Relaxed point defects in Zn2MgO3 (Cmc21)

Each is one defect in a periodic cell, named by the atoms that it adds and removes. Nearby atoms may have rearranged, and its site needn't be the most stable one. Unless it was free, the lattice is the bulk crystal's, which may come from another functional.

O in place of one Zn atom (Mg12O37Zn23, charge +1, atomic moments summing to 0.9 μB), loosely relaxed in r2SCAN:
72
Lattice="-9.732 0 0 -4.866 8.4288 0 0 0 -10.3637" pbc="T T T"
Zn -1.692 0.974 -10.344
O -7.856 0.73 -10.14
O -3.38 1.896 -9.755
O -11.366 4.73 -9.765
O -4.82 4.795 -9.766
O -6.441 7.513 -9.757
O -6.689 1.386 -9.685
O -9.972 2.006 -9.685
O -8.107 4.675 -9.749
O -9.653 7.47 -9.744
O -12.78 7.686 -9.705
Mg -9.774 1.877 -7.772
Zn -3.263 1.878 -7.767
Zn -11.345 4.665 -7.77
Zn -8.117 4.67 -7.753
Mg -4.848 4.688 -7.794
Mg -9.697 7.472 -7.778
Zn -6.487 7.511 -7.769
Zn -6.552 1.83 -7.599
Zn -12.942 7.529 -7.595
O -4.893 0.91 -7.174
O -6.459 3.73 -7.227
O -3.253 3.756 -7.182
O -8.09 6.545 -7.168
O -11.32 6.557 -7.187
O -4.846 6.554 -7.198
O -1.651 0.941 -7.144
O -8.19 0.958 -7.083
O -9.729 3.74 -7.138
Mg -4.849 0.933 -5.199
Zn -1.628 0.948 -5.162
Mg -9.729 3.751 -5.176
Zn -6.466 3.764 -5.207
Zn -3.235 3.751 -5.195
Zn -11.317 6.542 -5.191
Zn -8.076 6.551 -5.184
Mg -4.866 6.565 -5.215
Zn -8.145 0.967 -5.068
O -6.454 1.888 -4.618
O -3.263 1.881 -4.578
O -11.341 4.68 -4.579
O -8.098 4.668 -4.588
O -4.859 4.713 -4.591
O -12.965 7.466 -4.637
O -9.704 7.501 -4.592
O -6.457 7.491 -4.574
O -9.769 1.911 -4.522
Zn -12.947 7.475 -2.65
Zn -6.469 1.873 -2.622
Zn -3.255 1.876 -2.603
Zn -11.348 4.669 -2.605
Zn -8.11 4.664 -2.616
Mg -4.834 4.705 -2.629
Mg -9.695 7.471 -2.638
Zn -6.459 7.502 -2.593
Mg -9.769 1.878 -2.542
O -8.101 0.93 -2.256
O -4.875 0.901 -1.996
O -1.65 0.934 -1.963
O -6.44 3.749 -1.984
O -9.724 3.751 -1.967
O -3.25 3.753 -1.998
O -8.087 6.54 -1.996
O -11.322 6.563 -2.003
O -4.823 6.558 -1.959
Mg -4.858 0.848 -0.059
Zn -6.458 4.057 -0.094
Zn -11.209 6.536 -0.059
Mg -9.737 3.773 -0.007
Zn -3.226 3.75 -0.026
Zn -8.04 6.566 -0.02
Mg -4.797 6.692 -0.012

O in place of one Zn atom (Mg12O37Zn23, charge -1, atomic moments summing to 0.9 μB), loosely relaxed in r2SCAN:
72
Lattice="-9.732 0 0 -4.866 8.4288 0 0 0 -10.3637" pbc="T T T"
Zn -6.495 3.727 -10.358
Zn -3.213 3.738 -10.354
O -3.285 1.839 -9.788
O -11.303 4.684 -9.796
O -4.846 4.689 -9.787
O -8.081 4.76 -9.768
O -9.71 7.507 -9.772
O -6.457 7.464 -9.771
O -6.323 1.97 -9.673
O -12.973 7.32 -9.689
O -10.277 2.064 -9.643
O -8.8 2.098 -9.633
Zn -6.521 1.817 -7.779
Zn -3.224 1.826 -7.799
Zn -11.322 4.654 -7.815
Zn -8.083 4.661 -7.786
Mg -4.844 4.651 -7.826
Zn -12.948 7.501 -7.791
Mg -9.717 7.47 -7.807
Zn -6.45 7.458 -7.773
Mg -9.644 1.825 -7.725
O -4.841 0.888 -7.166
O -1.58 0.908 -7.184
O -9.701 3.715 -7.166
O -6.459 3.737 -7.179
O -3.227 3.718 -7.207
O -11.303 6.521 -7.181
O -8.102 6.549 -7.192
O -4.852 6.498 -7.163
O -8.078 0.887 -7.027
Mg -4.849 0.923 -5.212
Zn -1.597 0.92 -5.21
Zn -6.455 3.728 -5.206
Zn -3.214 3.732 -5.219
Mg -9.709 3.751 -5.208
Zn -11.328 6.538 -5.211
Zn -8.088 6.542 -5.214
Mg -4.831 6.524 -5.211
Zn -8.076 0.913 -5.013
O -9.753 1.905 -4.602
O -6.41 1.882 -4.582
O -3.232 1.851 -4.611
O -11.322 4.657 -4.587
O -8.092 4.67 -4.592
O -4.831 4.67 -4.571
O -12.956 7.41 -4.589
O -9.702 7.49 -4.584
O -6.448 7.462 -4.62
Zn -6.497 1.847 -2.557
Mg -9.719 1.854 -2.626
Zn -3.253 1.861 -2.636
Mg -4.842 4.647 -2.603
Zn -11.346 4.656 -2.601
Zn -8.081 4.658 -2.611
Zn -6.449 7.444 -2.649
Zn -12.955 7.468 -2.566
Mg -9.724 7.472 -2.622
O -8.118 0.91 -2.309
O -1.614 0.906 -2.051
O -4.84 0.897 -1.994
O -9.711 3.717 -2.001
O -6.46 3.745 -1.989
O -3.233 3.717 -1.99
O -11.309 6.523 -1.997
O -4.86 6.502 -1.993
O -8.1 6.553 -2.023
Zn -1.804 0.803 -0.127
Mg -9.661 3.819 -0.054
Mg -4.919 0.926 -0.033
Zn -11.371 6.592 -0.004
Zn -8.105 6.586 -0.039
Mg -4.831 6.558 -0.026

O in place of one Zn atom (Mg12O37Zn23, charge -3, atomic moments summing to 0.9 μB), relaxed in r2SCAN:
72
Lattice="-9.732 0 0 -4.866 8.4288 0 0 0 -10.3637" pbc="T T T"
Zn -6.602 3.605 -10.328
Zn -3.249 3.706 -10.319
Zn -11.365 6.512 -10.348
O -9.966 1.838 -9.869
O -3.284 1.805 -9.805
O -11.287 4.602 -9.771
O -4.916 4.644 -9.784
O -6.504 7.411 -9.757
O -9.71 7.458 -9.766
O -6.248 1.862 -9.717
O -12.991 7.213 -9.72
O -8.235 3.552 -8.952
Mg -9.593 1.983 -7.99
Zn -6.534 1.933 -7.852
Zn -12.97 7.553 -7.863
Zn -3.231 1.829 -7.839
Zn -11.299 4.638 -7.79
Mg -4.866 4.657 -7.826
Mg -9.727 7.477 -7.805
Zn -6.45 7.503 -7.779
Zn -8.114 4.642 -7.436
O -4.839 0.891 -7.175
O -1.545 0.964 -7.238
O -3.247 3.727 -7.216
O -11.33 6.537 -7.198
O -4.856 6.513 -7.177
O -8.115 0.946 -7.132
O -8.108 6.558 -7.147
O -6.368 3.753 -6.976
O -9.83 3.696 -6.904
Zn -1.572 0.947 -5.276
Mg -4.867 0.927 -5.241
Zn -3.234 3.727 -5.24
Zn -11.375 6.506 -5.238
Mg -4.84 6.512 -5.232
Zn -8.117 0.908 -5.138
Zn -8.11 6.528 -5.135
Mg -9.754 3.687 -4.972
Zn -6.452 3.704 -5.028
O -6.446 7.47 -4.683
O -6.451 1.807 -4.575
O -3.239 1.841 -4.638
O -12.98 7.419 -4.608
O -9.757 7.488 -4.642
O -9.75 1.808 -4.491
O -11.388 4.668 -4.539
O -8.111 4.664 -4.501
O -4.805 4.689 -4.531
Mg -9.789 7.466 -2.691
Zn -6.434 7.451 -2.704
Zn -3.248 1.826 -2.643
Zn -11.385 4.625 -2.551
Mg -4.84 4.615 -2.572
Zn -12.971 7.427 -2.571
Mg -9.726 1.74 -2.489
Zn -6.523 1.775 -2.534
Zn -8.099 4.643 -2.442
O -8.107 0.832 -2.201
O -8.126 6.65 -2.201
O -1.669 0.848 -2.054
O -9.8 3.63 -2.101
O -6.411 3.647 -2.084
O -4.839 0.853 -2.031
O -3.257 3.676 -1.965
O -11.322 6.497 -1.994
O -4.885 6.475 -1.998
O -8.1 4.818 -0.372
Zn -8.114 6.69 -0.171
Mg -4.869 0.874 -0.069
Zn -1.677 0.851 -0.05
Mg -9.654 3.635 -0.042
Mg -4.879 6.518 -0.021

Mg in place of one O atom (Mg13O35Zn24, charge +2), loosely relaxed in r2SCAN:
72
Lattice="-9.732 0 0 -4.866 8.4288 0 0 0 -10.3637" pbc="T T T"
Mg -4.869 0.937 -10.346
Zn -8.393 1.035 -10.334
Zn -1.338 1.039 -10.335
Zn -11.492 6.689 -10.224
Zn -7.972 6.696 -10.231
O -6.587 1.819 -9.805
O -3.149 1.813 -9.806
O -4.864 4.632 -9.764
O -11.182 4.652 -9.837
O -8.285 4.658 -9.838
O -9.732 7.446 -9.773
O -13.081 7.543 -9.723
O -6.38 7.541 -9.727
Mg -9.727 3.317 -9.408
Zn -6.517 1.801 -7.825
Zn -3.216 1.801 -7.826
Mg -4.865 4.623 -7.797
Zn -11.433 4.703 -7.758
Zn -8.032 4.706 -7.755
Mg -9.732 7.484 -7.789
Zn -13.03 7.458 -7.737
Zn -6.435 7.458 -7.743
O -9.731 3.614 -7.364
O -4.867 0.911 -7.196
O -6.484 3.688 -7.226
O -3.249 3.687 -7.227
O -11.344 6.546 -7.217
O -8.12 6.548 -7.217
O -4.868 6.468 -7.1
O -8.03 0.836 -7.03
O -1.7 0.835 -7.033
Mg -9.731 1.679 -6.979
Mg -4.866 0.939 -5.219
Zn -6.436 3.678 -5.24
Zn -3.288 3.679 -5.241
Mg -9.731 3.789 -5.235
Zn -11.355 6.574 -5.228
Zn -8.106 6.577 -5.227
Mg -4.865 6.501 -5.122
Zn -7.977 0.821 -5.026
Zn -1.749 0.821 -5.028
O -9.729 1.85 -4.798
O -8.084 4.665 -4.752
O -11.375 4.665 -4.748
O -4.863 4.633 -4.566
O -9.731 7.496 -4.596
O -6.44 1.858 -4.515
O -3.288 1.856 -4.516
O -12.966 7.393 -4.471
O -6.494 7.395 -4.472
Zn -11.488 4.57 -2.817
Zn -7.979 4.575 -2.82
Mg -9.731 1.839 -2.684
Mg -4.865 4.606 -2.6
Mg -9.733 7.488 -2.639
Zn -6.487 1.815 -2.518
Zn -3.247 1.81 -2.518
Zn -12.947 7.401 -2.483
Zn -6.516 7.399 -2.483
O -9.732 3.764 -2.266
O -8.145 0.879 -1.995
O -1.586 0.879 -1.997
O -6.48 3.711 -1.985
O -3.255 3.705 -1.983
O -4.865 6.456 -1.953
O -4.868 0.865 -1.937
O -11.224 6.385 -1.875
O -8.242 6.385 -1.88
Mg -9.732 5.176 -0.922
Zn -6.54 3.719 -0.012
Zn -3.191 3.712 -0.011
Mg -4.865 6.498 -0.002

Mg in place of one O atom (Mg13O35Zn24, charge +4), loosely relaxed in r2SCAN:
72
Lattice="-9.732 0 0 -4.866 8.4288 0 0 0 -10.3637" pbc="T T T"
Mg -4.876 0.963 -10.301
Zn -11.474 6.618 -10.168
Zn -7.992 6.622 -10.174
O -6.559 1.886 -9.757
O -3.193 1.877 -9.759
O -11.189 4.636 -9.82
O -8.259 4.644 -9.819
O -4.856 4.662 -9.761
O -9.732 7.459 -9.764
O -13.069 7.529 -9.708
O -6.393 7.534 -9.709
Mg -9.718 3.511 -9.289
Zn -6.506 1.825 -7.758
Zn -3.235 1.827 -7.761
Mg -4.862 4.638 -7.795
Mg -9.733 7.487 -7.777
Zn -11.47 4.723 -7.675
Zn -7.986 4.731 -7.669
Zn -13.036 7.467 -7.698
Zn -6.433 7.47 -7.698
O -9.729 3.618 -7.341
O -4.87 0.908 -7.204
O -6.464 3.699 -7.207
O -3.263 3.699 -7.208
O -11.347 6.563 -7.212
O -8.12 6.568 -7.209
O -8.063 0.869 -7.086
O -1.673 0.874 -7.091
O -4.87 6.477 -7.113
Mg -9.732 1.712 -6.851
Mg -4.867 0.926 -5.234
Zn -6.423 3.706 -5.223
Zn -3.294 3.71 -5.225
Mg -9.725 3.815 -5.197
Zn -11.337 6.58 -5.213
Zn -8.12 6.584 -5.21
Zn -7.962 0.815 -5.057
Zn -1.767 0.82 -5.059
Mg -4.866 6.502 -5.14
O -9.729 1.857 -4.8
O -11.371 4.675 -4.73
O -8.078 4.677 -4.733
O -6.439 1.862 -4.557
O -3.293 1.862 -4.56
O -9.729 7.505 -4.565
O -4.859 4.651 -4.549
O -12.967 7.402 -4.507
O -6.491 7.408 -4.509
Zn -11.486 4.549 -2.81
Zn -7.979 4.554 -2.809
Mg -9.734 1.821 -2.744
Zn -6.435 1.839 -2.6
Zn -3.31 1.836 -2.603
Mg -4.863 4.62 -2.595
Zn -12.94 7.327 -2.551
Zn -6.529 7.331 -2.552
Mg -9.735 7.489 -2.607
O -9.73 3.713 -2.211
O -8.132 0.865 -2.07
O -1.608 0.868 -2.07
O -6.472 3.698 -1.986
O -3.259 3.693 -1.984
O -4.872 0.872 -1.895
O -8.234 6.376 -1.85
O -4.87 6.475 -1.949
O -11.234 6.373 -1.847
Mg -9.734 5.18 -0.954
Zn -7.821 0.751 -0.211
Zn -1.92 0.755 -0.211
Zn -6.504 3.772 -0.03
Zn -3.21 3.761 -0.029
Mg -4.867 6.514 -0.005

Mg in place of one O atom (Mg13O35Zn24, charge +3, atomic moments summing to 0.5 μB), relaxed in r2SCAN:
72
Lattice="-9.732 0 0 -4.866 8.4288 0 0 0 -10.3637" pbc="T T T"
Mg -4.868 0.944 -10.331
Zn -11.471 6.65 -10.188
Zn -7.991 6.654 -10.195
O -6.55 1.856 -9.771
O -3.184 1.851 -9.772
O -11.18 4.636 -9.83
O -8.284 4.64 -9.83
O -4.864 4.653 -9.766
O -9.731 7.458 -9.76
O -13.071 7.533 -9.716
O -6.391 7.534 -9.717
Mg -9.729 3.36 -9.365
Zn -6.499 1.821 -7.779
Zn -3.235 1.823 -7.78
Mg -4.865 4.637 -7.799
Mg -9.731 7.488 -7.778
Zn -11.443 4.71 -7.725
Zn -8.021 4.711 -7.721
Zn -13.032 7.464 -7.714
Zn -6.435 7.464 -7.716
O -9.732 3.612 -7.359
O -4.866 0.908 -7.184
O -6.474 3.702 -7.215
O -3.257 3.702 -7.217
O -11.346 6.554 -7.218
O -8.118 6.554 -7.216
O -8.04 0.856 -7.059
O -1.69 0.858 -7.065
O -4.868 6.476 -7.106
Mg -9.73 1.695 -6.911
Mg -4.865 0.931 -5.213
Zn -6.43 3.692 -5.232
Zn -3.293 3.694 -5.234
Mg -9.73 3.805 -5.214
Zn -11.346 6.577 -5.225
Zn -8.114 6.579 -5.224
Mg -4.865 6.502 -5.132
Zn -7.967 0.82 -5.044
Zn -1.758 0.822 -5.048
O -9.728 1.852 -4.808
O -11.377 4.672 -4.743
O -8.08 4.672 -4.746
O -4.862 4.642 -4.556
O -9.73 7.496 -4.578
O -6.44 1.861 -4.529
O -3.287 1.861 -4.533
O -12.966 7.4 -4.495
O -6.494 7.403 -4.497
Zn -11.491 4.567 -2.817
Zn -7.977 4.567 -2.82
Mg -9.731 1.834 -2.725
Zn -6.461 1.823 -2.554
Zn -3.277 1.823 -2.558
Mg -4.865 4.613 -2.596
Mg -9.733 7.48 -2.619
Zn -12.938 7.366 -2.525
Zn -6.528 7.365 -2.526
O -9.733 3.743 -2.258
O -8.142 0.873 -2.032
O -1.592 0.875 -2.036
O -6.478 3.703 -1.983
O -3.256 3.7 -1.981
O -4.868 6.471 -1.957
O -4.869 0.864 -1.922
O -11.232 6.379 -1.857
O -8.233 6.378 -1.861
Mg -9.733 5.164 -0.935
Zn -8.103 0.911 -0.084
Zn -1.632 0.91 -0.09
Zn -6.527 3.746 -0.017
Zn -3.201 3.743 -0.015
Mg -4.866 6.51 -0.008

Zn in place of one O atom (Mg12O35Zn25, charge +2), relaxed in r2SCAN:
72
Lattice="-9.732 0 0 -4.866 8.4288 0 0 0 -10.3637" pbc="T T T"
Zn -8.076 0.906 -10.33
Mg -4.792 0.935 -10.317
Zn -6.437 3.703 -10.337
Zn -11.324 6.496 -10.303
Zn -8.064 6.521 -10.347
Mg -4.826 6.514 -10.345
O -6.443 1.822 -9.683
O -8.056 4.652 -9.734
O -4.816 4.656 -9.723
O -6.435 7.443 -9.732
O -12.946 7.455 -9.685
O -9.698 7.474 -9.726
O -9.751 1.893 -9.645
O -3.104 1.872 -9.608
O -11.276 4.502 -9.619
Mg -11.228 2.693 -8.547
Zn -8.092 4.634 -7.764
Mg -4.834 4.635 -7.758
Mg -9.713 7.452 -7.767
Zn -6.46 7.476 -7.758
Zn -6.645 1.786 -7.708
Zn -13.014 7.632 -7.708
Zn -3.482 1.719 -7.558
Zn -11.368 4.934 -7.592
Zn -9.223 1.564 -7.53
O -1.537 1.034 -7.253
O -9.797 3.595 -7.239
O -6.462 3.675 -7.157
O -3.131 3.658 -7.242
O -8.105 6.531 -7.156
O -4.823 6.527 -7.147
O -11.381 6.718 -7.073
O -5.033 0.832 -7.049
Zn -8.073 0.904 -5.218
Zn -1.592 0.913 -5.204
Mg -9.709 3.707 -5.222
Zn -6.46 3.712 -5.16
Zn -3.211 3.716 -5.181
Zn -8.09 6.532 -5.151
Mg -4.838 6.538 -5.171
Mg -4.905 0.876 -5.071
Zn -11.334 6.578 -5.059
O -9.692 1.846 -4.62
O -3.247 1.826 -4.634
O -8.104 4.639 -4.606
O -11.315 4.658 -4.624
O -4.824 4.662 -4.592
O -6.453 7.478 -4.602
O -6.504 1.837 -4.528
O -12.979 7.501 -4.535
O -9.698 7.459 -4.475
Mg -9.69 1.823 -2.647
Zn -3.224 1.822 -2.628
Zn -11.314 4.636 -2.62
Zn -8.055 4.647 -2.617
Mg -4.841 4.64 -2.61
Zn -6.457 7.43 -2.612
Zn -6.48 1.831 -2.527
Mg -9.703 7.441 -2.507
Zn -12.959 7.454 -2.531
O -1.581 0.906 -2.026
O -9.693 3.683 -2.022
O -6.443 3.713 -1.959
O -3.217 3.701 -2.009
O -8.075 6.51 -1.962
O -4.845 6.492 -1.954
O -8.118 0.907 -1.926
O -4.826 0.901 -1.926
O -11.331 6.487 -1.917
Zn -1.565 0.794 -0.101
Zn -3.261 3.75 -0.068
Mg -9.596 3.75 -0.091

Zn in place of one O atom (Mg12O35Zn25, charge +4), relaxed in r2SCAN:
72
Lattice="-9.732 0 0 -4.866 8.4288 0 0 0 -10.3637" pbc="T T T"
Mg -4.867 1.03 -10.351
Zn -11.372 6.631 -10.336
Zn -8.086 6.636 -10.336
O -6.535 1.897 -9.785
O -3.201 1.897 -9.779
O -4.865 4.688 -9.76
O -11.369 4.753 -9.762
O -8.089 4.759 -9.762
O -9.728 7.569 -9.775
O -13.127 7.618 -9.73
O -6.324 7.631 -9.723
Zn -9.73 0.2 -8.693
Zn -6.527 1.868 -7.796
Zn -3.212 1.871 -7.791
Mg -4.866 4.633 -7.804
Zn -11.352 4.651 -7.78
Zn -8.11 4.654 -7.779
Mg -9.731 7.518 -7.811
Zn -12.84 7.334 -7.58
Zn -6.62 7.337 -7.57
O -8.268 0.889 -7.372
O -1.474 0.892 -7.352
O -4.87 0.947 -7.229
O -6.5 3.727 -7.201
O -3.234 3.73 -7.201
O -4.865 6.552 -7.222
O -11.245 6.52 -7.142
O -8.218 6.52 -7.141
O -9.73 3.873 -7.05
Mg -9.73 2.024 -6.831
Mg -4.867 0.971 -5.258
Zn -6.49 3.786 -5.223
Zn -3.238 3.79 -5.224
Mg -4.867 6.518 -5.22
Zn -11.291 6.585 -5.151
Zn -8.02 0.896 -5.065
Zn -1.715 0.899 -5.089
Mg -9.73 3.986 -5.068
Zn -8.169 6.587 -5.149
O -9.729 1.951 -4.807
O -12.993 7.474 -4.671
O -6.469 7.479 -4.671
O -6.471 1.898 -4.647
O -3.26 1.899 -4.647
O -4.865 4.686 -4.616
O -11.399 4.744 -4.528
O -8.06 4.745 -4.53
O -9.73 7.575 -4.531
Mg -9.732 1.937 -2.754
Zn -6.427 1.937 -2.673
Zn -3.306 1.938 -2.675
Mg -4.866 4.66 -2.663
Zn -12.995 7.442 -2.688
Zn -6.474 7.449 -2.689
Zn -11.412 4.743 -2.574
Zn -8.053 4.745 -2.575
Mg -9.732 7.543 -2.563
O -8.138 0.961 -2.165
O -1.595 0.965 -2.159
O -4.87 6.531 -2.053
O -9.731 3.759 -2.04
O -6.474 3.762 -1.996
O -3.26 3.762 -1.995
O -4.867 0.977 -1.95
O -11.371 6.627 -1.934
O -8.094 6.626 -1.934
Zn -7.747 0.795 -0.335
Zn -1.982 0.805 -0.329
Mg -9.728 4.156 -0.169
Mg -4.866 6.475 -0.119
Zn -6.482 3.784 -0.036
Zn -3.247 3.785 -0.035

Zn in place of one O atom (Mg12O35Zn25, charge -2), loosely relaxed in r2SCAN:
72
Lattice="-9.732 0 0 -4.866 8.4288 0 0 0 -10.3637" pbc="T T T"
Zn -6.499 3.786 -10.347
Zn -8.1 0.863 -10.16
O -13.002 7.279 -10.123
O -9.8 1.924 -9.912
O -6.406 1.892 -9.83
O -11.336 4.646 -9.751
O -6.494 7.454 -9.765
O -3.243 1.865 -9.749
O -8.137 4.688 -9.745
O -4.848 4.678 -9.739
O -9.739 7.495 -9.739
Zn -13.145 7.314 -8.163
Mg -9.885 1.916 -7.98
Zn -6.326 2.064 -7.857
Zn -3.229 1.853 -7.769
Zn -11.362 4.697 -7.769
Zn -8.121 4.687 -7.759
Mg -4.832 4.672 -7.787
Mg -9.793 7.499 -7.781
Zn -6.487 7.462 -7.764
O -4.847 0.932 -7.163
O -1.606 0.935 -7.164
O -9.754 3.696 -7.184
O -3.242 3.728 -7.195
O -4.905 6.468 -7.16
O -11.428 6.576 -7.221
O -8.174 6.579 -7.203
O -6.447 3.866 -7.142
Zn -7.95 0.729 -6.955
Mg -4.901 0.993 -5.185
Zn -1.551 0.976 -5.16
Mg -9.712 3.72 -5.204
Zn -6.476 3.759 -5.162
Zn -3.239 3.758 -5.205
Zn -11.412 6.606 -5.207
Zn -8.111 6.587 -5.225
Mg -4.812 6.616 -5.201
Zn -8.019 1.108 -4.738
O -11.322 4.698 -4.659
O -3.235 1.872 -4.624
O -8.131 4.707 -4.608
O -4.832 4.741 -4.606
O -9.746 7.541 -4.63
O -6.471 7.503 -4.641
O -9.785 1.962 -4.359
O -12.975 7.506 -4.433
O -6.295 2.014 -4.279
Zn -11.353 4.656 -2.678
Mg -4.866 4.652 -2.665
Mg -9.724 7.492 -2.671
Zn -6.517 7.479 -2.668
Zn -3.249 1.863 -2.645
Zn -8.112 4.688 -2.627
Mg -9.747 1.875 -2.413
Zn -12.983 7.46 -2.444
Zn -6.451 1.893 -2.336
O -11.282 6.52 -2.061
O -4.938 6.495 -2.054
O -1.649 0.905 -2.002
O -3.253 3.743 -2.022
O -9.733 3.776 -1.975
O -8.139 6.566 -2.015
O -8.113 0.939 -1.886
O -4.803 0.87 -1.941
O -6.481 3.828 -1.945
Zn -11.265 6.483 -0.097
Mg -4.974 6.471 -0.124
Mg -4.82 0.907 -0.004
Zn -1.675 0.877 -0.043
Zn -3.236 3.74 -0.033
Mg -9.725 3.795 -0.043
Zn -8.131 6.551 -0.03

Zn in place of one O atom (Mg12O35Zn25, charge +3, atomic moments summing to 0.6 μB), relaxed in r2SCAN:
72
Lattice="-9.732 0 0 -4.866 8.4288 0 0 0 -10.3637" pbc="T T T"
Zn -8.073 6.529 -10.35
Zn -8.08 0.91 -10.349
Mg -4.775 0.931 -10.334
Zn -11.303 6.484 -10.331
O -6.443 1.832 -9.722
O -8.051 4.66 -9.731
O -4.815 4.659 -9.714
O -6.435 7.44 -9.731
O -12.951 7.452 -9.728
O -9.706 7.48 -9.726
O -9.735 1.889 -9.618
O -3.102 1.871 -9.601
O -11.275 4.511 -9.612
Mg -11.251 2.711 -8.566
Zn -6.465 1.905 -7.795
Mg -4.83 4.633 -7.752
Zn -8.105 4.659 -7.771
Zn -13.03 7.417 -7.798
Mg -9.721 7.458 -7.772
Zn -6.489 7.469 -7.766
Zn -11.344 4.925 -7.581
Zn -9.286 1.603 -7.545
Zn -3.457 1.71 -7.544
O -1.522 1.024 -7.251
O -9.784 3.59 -7.235
O -3.123 3.656 -7.248
O -8.121 6.539 -7.152
O -6.477 3.705 -7.145
O -4.856 6.523 -7.13
O -11.382 6.715 -7.067
O -5.026 0.837 -7.047
Zn -1.607 0.9 -5.199
Mg -9.707 3.714 -5.217
Zn -3.21 3.715 -5.182
Mg -4.856 6.532 -5.153
Mg -4.897 0.876 -5.065
Zn -6.464 3.729 -5.144
Zn -8.099 6.531 -5.148
Zn -11.322 6.562 -5.048
Zn -8.076 0.9 -4.942
O -9.707 1.849 -4.621
O -3.242 1.828 -4.641
O -11.315 4.65 -4.628
O -8.107 4.641 -4.603
O -4.821 4.656 -4.603
O -6.463 7.477 -4.597
O -6.483 1.854 -4.524
O -12.98 7.467 -4.531
O -9.703 7.461 -4.48
Mg -9.713 1.836 -2.625
Zn -3.222 1.823 -2.633
Zn -11.317 4.629 -2.624
Mg -4.837 4.634 -2.625
Zn -8.065 4.652 -2.616
Zn -6.47 7.432 -2.609
Zn -6.462 1.837 -2.505
Zn -12.959 7.437 -2.51
Mg -9.701 7.439 -2.515
O -1.587 0.906 -2.015
O -9.697 3.688 -2.011
O -6.444 3.719 -1.972
O -3.217 3.698 -2.009
O -8.079 6.51 -1.958
O -4.852 6.488 -1.977
O -8.12 0.909 -1.947
O -4.821 0.898 -1.935
O -11.329 6.484 -1.931
Zn -1.571 0.79 -0.095
Mg -9.592 3.761 -0.085
Zn -3.264 3.755 -0.074
Zn -6.438 3.74 -0.004
Mg -4.847 6.505 -0.015
